Relaxed structures: GaN/In0.1875Ga0.8125N on GaN(0001)

Each layer is strained to the substrate's lattice, and an alloy is one quasirandom cell.

A superlattice of the two layers (Ga44In4N48), relaxed in r2SCAN:
96
Lattice="6.364 0 0 -3.182 5.5114 0 0 0 31.5966" pbc="T T T"
N 0 1.836 0.619
N 3.182 1.824 0.65
N -1.582 4.591 0.662
N 1.582 4.591 0.662
Ga 1.587 0.918 1.294
Ga 4.777 0.918 1.294
Ga 0 3.664 1.304
Ga 3.182 3.668 1.283
N 1.588 0.918 3.245
N 4.776 0.918 3.245
N 3.182 3.671 3.239
N 0 3.668 3.251
Ga 0 1.834 3.899
Ga 3.182 1.836 3.889
Ga -1.593 4.59 3.889
Ga 1.593 4.59 3.889
N 0 1.836 5.848
N 3.182 1.836 5.841
N -1.592 4.592 5.841
N 1.591 4.592 5.841
Ga 1.592 0.917 6.489
Ga 4.772 0.917 6.489
Ga 0 3.675 6.488
Ga 3.182 3.674 6.487
N 1.592 0.918 8.44
N 4.771 0.918 8.439
N 0 3.677 8.439
N 3.182 3.675 8.439
Ga 0 1.838 9.078
Ga 3.182 1.839 9.086
Ga -1.592 4.593 9.086
Ga 1.592 4.593 9.086
N 0 1.839 11.025
N 3.182 1.84 11.038
N -1.593 4.593 11.038
N 1.593 4.593 11.038
Ga 1.587 0.922 11.676
Ga 4.777 0.922 11.676
Ga 0 3.671 11.677
Ga 3.182 3.676 11.693
N 1.583 0.925 13.623
N 4.781 0.925 13.623
N 0 3.667 13.624
N 3.182 3.676 13.654
Ga 0 1.838 14.295
Ga 3.182 1.821 14.269
Ga -1.576 4.604 14.269
Ga 1.576 4.604 14.269
N 3.182 1.729 16.204
N -1.498 4.649 16.202
N 1.498 4.649 16.202
N 0 1.837 16.267
Ga 1.599 0.915 16.915
Ga 4.765 0.915 16.915
Ga 0 3.684 16.908
In 3.182 3.674 16.945
N 1.595 0.917 18.89
N 4.769 0.917 18.89
N 0 3.677 18.877
N 3.182 3.673 19.054
Ga 0 1.841 19.54
Ga 3.182 1.822 19.594
Ga -1.574 4.597 19.581
Ga 1.574 4.597 19.581
N 0 1.847 21.505
N 3.182 1.839 21.548
N -1.582 4.589 21.523
N 1.582 4.589 21.523
Ga 1.584 0.91 22.156
Ga 4.78 0.91 22.156
Ga 0 3.682 22.185
Ga 3.182 3.692 22.179
N 1.578 0.822 24.068
N 4.786 0.822 24.068
N 0 3.764 24.135
N 3.182 3.781 24.153
Ga -1.578 4.609 24.831
Ga 1.578 4.609 24.831
In 3.182 1.826 24.901
In 0 1.835 24.95
N -1.498 4.656 26.816
N 1.498 4.656 26.816
N 3.182 1.737 27.02
N 0 1.837 27.089
Ga 0 3.713 27.599
In 3.182 3.717 27.644
Ga 1.601 0.893 27.656
Ga 4.763 0.893 27.656
N 1.593 0.899 29.62
N 4.771 0.899 29.62
N 0 3.686 29.585
N 3.182 3.674 29.764
Ga 0 1.837 30.246
Ga 3.182 1.814 30.295
Ga -1.574 4.592 30.315
Ga 1.574 4.592 30.315
